Relaxed structures: R-3m RbNdSe2(10-14) on I-42d CuGaS2(101)

3 cells of RbNdSe2(10-14) on 4 of CuGaS2(101), with [12-3-1] along [010]; the film is strained by +3.1% and −1.2% in the plane and −0.2% along its normal. The learned potential PET-MAD placed the film on the substrate, for up to three pairs of terminations. DFT then relaxed up to 6 Å on each side of the interface, with the rest of the substrate held and the rest of the film rigid, and the same atoms of each slab alone.

The interface (40 Cu, 40 Ga, 18 Nd, 18 Rb, 80 S and 36 Se atoms), relaxed in r2SCAN+rVV10:
232
Lattice="10.611 0 0 5.3055 11.7306 0 0 0 56" pbc="T T F"
S 3.98 5.031 7.399
S 9.285 5.031 7.399
S 6.632 10.896 7.399
S 11.938 10.896 7.399
S 1.266 2.735 8.386
S 6.571 2.735 8.386
S 3.919 8.601 8.386
S 9.224 8.601 8.386
Ga 2.272 0.771 8.524
Ga 7.577 0.771 8.524
Ga 4.925 6.636 8.524
Ga 10.23 6.636 8.524
Ga 2.645 4.394 9.078
Ga 7.95 4.394 9.078
Ga 5.298 10.259 9.078
Ga 10.603 10.259 9.078
S 4.054 0.371 9.807
S 9.36 0.371 9.807
S 6.707 6.236 9.807
S 12.012 6.236 9.807
Cu 5.404 2.175 10.267
Cu 10.71 2.175 10.267
Cu 8.057 8.04 10.267
Cu 13.363 8.04 10.267
S 3.967 3.873 10.909
S 9.272 3.873 10.909
S 6.619 9.738 10.909
S 11.925 9.738 10.909
Cu 5.272 5.646 11.489
Cu 10.578 5.646 11.489
Cu 7.925 11.511 11.489
Cu 13.231 11.511 11.489
S 1.327 1.569 12.101
S 6.632 1.569 12.101
S 3.98 7.435 12.101
S 9.285 7.435 12.101
Ga 2.653 3.332 12.691
Ga 7.958 3.332 12.691
Ga 5.306 9.197 12.691
Ga 10.611 9.197 12.691
S 6.629 5.098 13.282
S 11.935 5.098 13.282
S 9.282 10.964 13.282
S 14.588 10.964 13.282
Ga 5.306 0.999 13.874
Ga 10.611 0.999 13.874
Ga 7.958 6.865 13.874
Ga 13.264 6.865 13.874
S 3.979 2.767 14.467
S 9.285 2.767 14.467
S 6.632 8.632 14.467
S 11.937 8.632 14.467
Cu 5.306 4.532 15.057
Cu 10.611 4.532 15.057
Cu 7.958 10.397 15.057
Cu 13.264 10.397 15.057
S 1.329 0.433 15.648
S 6.634 0.433 15.648
S 3.982 6.298 15.648
S 9.287 6.298 15.648
Cu 2.653 2.199 16.239
Cu 7.958 2.199 16.239
Cu 5.306 8.065 16.239
Cu 10.611 8.065 16.239
S 6.632 3.964 16.829
S 11.937 3.964 16.829
S 9.285 9.83 16.829
S 14.59 9.83 16.829
Ga 2.653 5.732 17.422
Ga 7.958 5.732 17.422
Ga 5.306 11.597 17.422
Ga 10.611 11.597 17.422
S 3.977 1.633 18.014
S 9.282 1.633 18.014
S 6.629 7.498 18.014
S 11.935 7.498 18.014
Ga 5.306 3.399 18.605
Ga 10.611 3.399 18.605
Ga 7.958 9.264 18.605
Ga 13.264 9.264 18.605
S 3.979 5.166 19.199
S 9.285 5.166 19.199
S 6.632 11.032 19.199
S 11.937 11.032 19.199
Cu 2.653 1.066 19.788
Cu 7.958 1.066 19.788
Cu 5.306 6.931 19.788
Cu 10.611 6.931 19.788
S 1.329 2.832 20.38
S 6.634 2.832 20.38
S 3.982 8.698 20.38
S 9.287 8.698 20.38
Cu 2.653 4.599 20.971
Cu 7.958 4.599 20.971
Cu 5.306 10.464 20.971
Cu 10.611 10.464 20.971
S 3.979 0.499 21.561
S 9.285 0.499 21.561
S 6.632 6.364 21.561
S 11.937 6.364 21.561
Ga 5.306 2.266 22.154
Ga 10.611 2.266 22.154
Ga 7.958 8.131 22.154
Ga 13.264 8.131 22.154
S 3.977 4.032 22.746
S 9.282 4.032 22.746
S 6.629 9.898 22.746
S 11.935 9.898 22.746
Ga 5.306 5.798 23.337
Ga 10.611 5.798 23.337
Ga 7.958 11.664 23.337
Ga 13.264 11.664 23.337
S 1.326 1.701 23.931
S 6.632 1.701 23.931
S 3.979 7.566 23.931
S 9.285 7.566 23.931
Cu 2.653 3.466 24.52
Cu 7.958 3.466 24.52
Cu 5.306 9.331 24.52
Cu 10.611 9.331 24.52
S 6.638 5.224 25.12
S 11.945 5.232 25.108
S 9.251 11.075 25.135
S 14.631 11.116 25.105
Cu 5.263 1.119 25.679
Cu 7.962 6.992 25.72
Cu 13.243 7.008 25.681
Cu 10.681 1.113 25.764
S 9.328 2.908 26.226
S 11.988 8.822 26.248
S 3.953 2.893 26.293
S 6.624 8.755 26.296
Ga 5.289 4.639 26.881
Ga 10.631 4.653 26.89
Ga 7.915 10.529 26.936
Ga 13.356 10.534 26.911
S 6.671 0.565 27.383
S 3.98 6.418 27.413
S 9.372 6.479 27.446
S 1.304 0.545 27.604
Ga 7.983 2.347 27.964
Ga 2.694 2.3 28.13
Ga 5.28 8.184 28.065
Ga 10.732 8.25 28.057
S 6.687 4.128 28.669
S 11.906 4.08 28.726
S 9.282 9.922 28.716
S 14.71 10.036 28.722
Cu 5.013 0.186 28.753
Cu 12.953 6.042 28.819
Cu 7.729 6.13 28.851
Cu 0.167 0.044 29.628
S 9.152 1.657 29.693
S 11.931 7.719 29.821
S 3.93 1.746 29.894
S 6.361 7.536 29.915
Cu 10.332 3.478 30.215
Cu 8.214 8.734 30.25
Cu 5.719 3.008 30.312
Cu 13.289 9.406 30.346
Se 1.069 0.157 31.899
Rb 9.956 11.213 32.165
Rb 2.743 3.467 32.291
Nd 9.061 1.442 32.432
Se 9.96 4.283 32.374
Nd 7.198 5.45 32.433
Nd 5.496 9.153 32.352
Se 13.31 10.315 32.538
Se 6.274 2.621 32.579
Se 8.347 8.222 32.564
Se 4.406 6.387 32.686
Rb 11.591 7.212 32.733
Se 5.442 9.254 35.328
Rb 1.824 0.551 35.412
Se 8.979 1.412 35.4
Se 7.229 5.348 35.359
Nd 6.203 2.54 35.574
Rb 10.631 4.478 35.633
Nd 4.451 6.446 35.579
Nd 13.29 10.345 35.569
Rb 8.85 8.431 35.716
Se 10.53 11.475 35.731
Se 3.438 3.627 35.756
Se 12.296 7.564 35.847
Se 6.252 2.527 38.55
Se 4.483 6.437 38.55
Se 13.326 10.348 38.55
Rb 9.625 1.711 38.74
Nd 3.437 3.662 38.739
Rb 7.856 5.621 38.74
Nd 12.28 7.573 38.739
Rb 6.088 9.531 38.74
Nd 10.511 11.483 38.739
Se 2.391 0.893 38.931
Se 11.233 4.803 38.931
Se 9.465 8.714 38.931
Se 3.471 3.643 41.721
Se 12.313 7.554 41.721
Se 10.545 11.464 41.721
Nd 2.424 0.869 41.91
Rb 6.843 2.827 41.911
Nd 11.267 4.779 41.91
Rb 5.075 6.737 41.911
Nd 9.498 8.689 41.91
Rb 13.917 10.647 41.911
Se 10.22 2.009 42.102
Se 8.452 5.92 42.102
Se 6.684 9.83 42.102
Se 2.374 0.869 44.975
Se 11.217 4.779 44.975
Se 9.448 8.69 44.975
Rb 3.963 3.902 45.133
Rb 12.806 7.812 45.133
Rb 11.037 11.722 45.133
Nd 10.202 1.973 45.157
Se 7.364 3.054 45.233
Nd 8.433 5.884 45.157
Se 5.595 6.964 45.233
Nd 6.665 9.794 45.157
Se 14.438 10.874 45.233
Nd 7.203 2.983 48.143
Nd 5.434 6.894 48.143
Nd 14.277 10.804 48.143
Se 10.038 1.903 48.152
Se 8.269 5.813 48.152
Se 6.501 9.723 48.152
Se 6.303 0.222 48.503
Rb 2.875 1.066 48.451
Se 4.534 4.133 48.503
Rb 11.718 4.976 48.451
Se 13.377 8.043 48.503
Rb 9.95 8.886 48.451

The strained slab of R-3m RbNdSe2(10-14) alone (18 Nd, 18 Rb and 36 Se atoms), relaxed in r2SCAN+rVV10:
72
Lattice="10.611 0 0 5.3055 11.7306 0 0 0 30.24" pbc="T T F"
Se 1.119 0.322 7.045
Rb 2.837 3.41 7.025
Se 9.961 4.232 7.044
Rb 11.678 7.32 7.03
Se 8.193 8.142 7.043
Rb 9.91 11.232 7.024
Nd 9.091 1.486 7.448
Se 6.29 2.581 7.387
Nd 7.322 5.397 7.448
Se 4.521 6.491 7.387
Nd 5.554 9.307 7.448
Se 13.364 10.402 7.387
Se 8.938 1.422 10.285
Se 7.17 5.332 10.285
Se 5.401 9.242 10.285
Rb 1.777 0.588 10.368
Nd 6.127 2.512 10.351
Rb 10.62 4.499 10.365
Nd 4.359 6.422 10.351
Rb 8.85 8.409 10.366
Nd 13.201 10.332 10.351
Se 3.381 3.632 10.529
Se 12.224 7.543 10.529
Se 10.455 11.453 10.529
Se 6.154 2.499 13.348
Se 4.386 6.409 13.348
Se 13.228 10.319 13.348
Rb 9.527 1.682 13.538
Nd 3.339 3.634 13.538
Rb 7.758 5.593 13.538
Nd 12.182 7.545 13.538
Rb 5.99 9.503 13.538
Nd 10.414 11.455 13.538
Se 2.293 0.865 13.729
Se 11.136 4.775 13.729
Se 9.367 8.685 13.729
Se 3.373 3.615 16.519
Se 12.215 7.525 16.519
Se 10.447 11.435 16.519
Nd 2.327 0.84 16.709
Rb 6.745 2.799 16.709
Nd 11.169 4.75 16.709
Rb 4.977 6.709 16.709
Nd 9.401 8.661 16.709
Rb 13.82 10.619 16.709
Se 10.123 1.981 16.9
Se 8.354 5.891 16.9
Se 6.586 9.802 16.9
Se 2.277 0.841 19.773
Se 11.119 4.751 19.773
Se 9.351 8.661 19.773
Rb 3.865 3.873 19.931
Rb 12.708 7.784 19.931
Rb 10.939 11.694 19.931
Nd 10.104 1.945 19.955
Se 7.266 3.026 20.031
Nd 8.335 5.855 19.955
Se 5.498 6.936 20.031
Nd 6.567 9.765 19.955
Se 14.34 10.846 20.031
Nd 7.105 2.955 22.941
Nd 5.336 6.865 22.941
Nd 14.179 10.775 22.941
Se 9.94 1.874 22.95
Se 8.171 5.785 22.95
Se 6.403 9.695 22.95
Rb 2.778 1.037 23.249
Rb 11.62 4.947 23.249
Rb 9.852 8.858 23.249
Se 6.205 0.194 23.302
Se 4.437 4.104 23.302
Se 13.279 8.014 23.302

The interface (40 Cu, 40 Ga, 18 Nd, 18 Rb, 80 S and 36 Se atoms), relaxed in r2SCAN+rVV10:
232
Lattice="10.611 0 0 5.3055 11.7306 0 0 0 56" pbc="T T F"
S 3.659 1.563 7.295
S 8.964 1.563 7.295
S 6.312 7.428 7.295
S 11.617 7.428 7.295
Cu 5.232 0.267 7.849
Cu 10.538 0.267 7.849
Cu 7.885 6.132 7.849
Cu 13.191 6.132 7.849
Cu 5.001 2.854 8.502
Cu 10.306 2.854 8.502
Cu 7.653 8.719 8.502
Cu 12.959 8.719 8.502
S 4.074 4.95 8.801
S 9.38 4.95 8.801
S 6.727 10.816 8.801
S 12.033 10.816 8.801
Ga 2.738 0.956 9.252
Ga 8.043 0.956 9.252
Ga 5.391 6.821 9.252
Ga 10.696 6.821 9.252
S 1.361 2.685 9.958
S 6.666 2.685 9.958
S 4.013 8.55 9.958
S 9.319 8.55 9.958
Ga 2.645 4.486 10.547
Ga 7.951 4.486 10.547
Ga 5.298 10.351 10.547
Ga 10.603 10.351 10.547
S 3.971 0.38 11.132
S 9.276 0.38 11.132
S 6.624 6.245 11.132
S 11.929 6.245 11.132
Cu 5.306 2.138 11.709
Cu 10.612 2.138 11.709
Cu 7.959 8.004 11.709
Cu 13.264 8.004 11.709
S 3.982 3.899 12.308
S 9.287 3.899 12.308
S 6.634 9.764 12.308
S 11.94 9.764 12.308
Cu 5.305 5.665 12.9
Cu 10.611 5.665 12.9
Cu 7.958 11.53 12.9
Cu 13.264 11.53 12.9
S 1.326 1.565 13.489
S 6.632 1.565 13.489
S 3.979 7.43 13.489
S 9.285 7.43 13.489
Ga 2.653 3.332 14.083
Ga 7.958 3.332 14.083
Ga 5.306 9.197 14.083
Ga 10.611 9.197 14.083
S 6.629 5.098 14.674
S 11.935 5.098 14.674
S 9.282 10.964 14.674
S 14.588 10.964 14.674
Ga 5.306 0.999 15.266
Ga 10.611 0.999 15.266
Ga 7.958 6.865 15.266
Ga 13.264 6.865 15.266
S 3.979 2.767 15.86
S 9.285 2.767 15.86
S 6.632 8.632 15.86
S 11.937 8.632 15.86
Cu 5.306 4.532 16.449
Cu 10.611 4.532 16.449
Cu 7.958 10.397 16.449
Cu 13.264 10.397 16.449
S 1.329 0.433 17.04
S 6.634 0.433 17.04
S 3.982 6.298 17.04
S 9.287 6.298 17.04
Cu 2.653 2.199 17.632
Cu 7.958 2.199 17.632
Cu 5.306 8.065 17.632
Cu 10.611 8.065 17.632
S 6.632 3.964 18.221
S 11.937 3.964 18.221
S 9.285 9.83 18.221
S 14.59 9.83 18.221
Ga 2.653 5.732 18.815
Ga 7.958 5.732 18.815
Ga 5.306 11.597 18.815
Ga 10.611 11.597 18.815
S 3.977 1.633 19.406
S 9.282 1.633 19.406
S 6.629 7.498 19.406
S 11.935 7.498 19.406
Ga 5.306 3.399 19.998
Ga 10.611 3.399 19.998
Ga 7.958 9.264 19.998
Ga 13.264 9.264 19.998
S 3.979 5.166 20.591
S 9.285 5.166 20.591
S 6.632 11.032 20.591
S 11.937 11.032 20.591
Cu 2.653 1.066 21.181
Cu 7.958 1.066 21.181
Cu 5.306 6.931 21.181
Cu 10.611 6.931 21.181
S 1.329 2.832 21.772
S 6.634 2.832 21.772
S 3.982 8.698 21.772
S 9.287 8.698 21.772
Cu 2.653 4.599 22.364
Cu 7.958 4.599 22.364
Cu 5.306 10.464 22.364
Cu 10.611 10.464 22.364
S 3.979 0.499 22.953
S 9.285 0.499 22.953
S 6.632 6.364 22.953
S 11.937 6.364 22.953
Ga 5.306 2.266 23.547
Ga 10.611 2.266 23.547
Ga 7.958 8.131 23.547
Ga 13.264 8.131 23.547
S 3.977 4.032 24.138
S 9.282 4.032 24.138
S 6.629 9.898 24.138
S 11.935 9.898 24.138
Ga 5.305 5.798 24.721
Ga 10.621 5.795 24.711
Ga 13.286 11.646 24.745
Ga 7.982 11.656 24.738
S 1.306 1.666 25.34
S 6.662 1.683 25.316
S 3.973 7.56 25.325
S 9.326 7.575 25.298
Cu 7.985 3.44 25.933
Cu 2.63 3.453 25.913
Cu 5.272 9.351 25.94
Cu 10.674 9.311 25.983
S 6.619 5.196 26.474
S 11.958 5.266 26.471
S 9.353 11.126 26.492
S 14.536 11.081 26.584
Cu 8.056 6.86 27.033
Cu 5.527 1.046 27.206
Cu 10.651 1.078 27.185
Cu 13.291 7.041 27.16
S 4.099 2.809 27.536
S 6.803 8.717 27.505
S 9.335 2.888 27.693
S 11.922 8.738 27.82
Ga 10.57 4.728 28.22
Ga 5.285 4.675 28.261
Ga 8.045 10.514 28.251
Ga 13.151 10.598 28.416
Ga 5.038 8.342 28.748
Ga 2.345 2.354 28.804
S 9.198 6.353 28.903
S 1.296 0.427 29
S 3.976 6.423 28.958
S 6.725 0.684 29.109
Ga 8.072 2.54 29.581
Ga 10.531 8.068 29.594
S 12.223 4.212 29.709
S 6.501 4.102 30.011
S 9.302 9.919 29.955
S 14.65 9.861 30.011
Se 9.242 2.768 31.738
Se 11.166 7.149 31.805
Rb 7.634 6.21 32.082
Rb 5.635 2.025 32.31
Nd 10.267 0.051 32.447
Nd 12.023 4.139 32.533
Nd 13.879 8.174 32.504
Se 2.325 1.412 32.7
Se 4.042 5.278 32.727
Se 12.847 10.87 32.674
Se 6.071 9.095 32.757
Rb 9.506 10.154 32.885
Se 10.245 0.227 35.408
Rb 8.472 3.24 35.506
Se 11.877 4.19 35.451
Se 13.763 8.052 35.461
Nd 4.158 5.257 35.638
Rb 10.319 7.266 35.611
Nd 2.348 1.369 35.671
Nd 5.929 9.143 35.682
Se 5.124 2.442 35.841
Se 6.937 6.336 35.821
Rb 12.179 11.134 35.809
Se 8.668 10.306 35.943
Se 2.336 1.332 38.642
Se 4.104 5.242 38.642
Se 5.873 9.152 38.642
Rb 9.574 0.515 38.833
Nd 5.151 2.467 38.832
Rb 11.343 4.425 38.833
Nd 6.919 6.377 38.832
Rb 13.111 8.336 38.833
Nd 8.688 10.287 38.832
Se 7.966 3.608 39.023
Se 9.734 7.518 39.023
Se 11.503 11.428 39.023
Se 5.117 2.448 41.813
Se 6.886 6.358 41.813
Se 8.654 10.268 41.813
Rb 1.745 1.631 42.004
Nd 7.932 3.583 42.003
Rb 3.513 5.542 42.004
Nd 9.7 7.494 42.003
Rb 5.282 9.452 42.004
Nd 11.469 11.404 42.003
Se 8.978 0.814 42.194
Se 10.747 4.724 42.194
Se 12.515 8.634 42.194
Se 7.982 3.584 45.067
Se 9.751 7.494 45.067
Se 11.519 11.404 45.067
Nd 8.997 0.778 45.25
Rb 4.625 2.706 45.226
Nd 10.766 4.688 45.25
Rb 6.393 6.616 45.226
Nd 12.534 8.598 45.25
Rb 8.162 10.527 45.226
Se 1.224 1.858 45.325
Se 2.993 5.768 45.325
Se 4.761 9.679 45.325
Se 9.161 0.707 48.245
Nd 1.385 1.788 48.236
Se 10.93 4.617 48.245
Nd 3.154 5.698 48.236
Se 12.698 8.527 48.245
Nd 4.922 9.608 48.236
Rb 7.481 3.78 48.543
Rb 9.249 7.691 48.543
Rb 11.018 11.601 48.543
Se 4.053 2.937 48.596
Se 5.822 6.847 48.596
Se 7.59 10.758 48.596
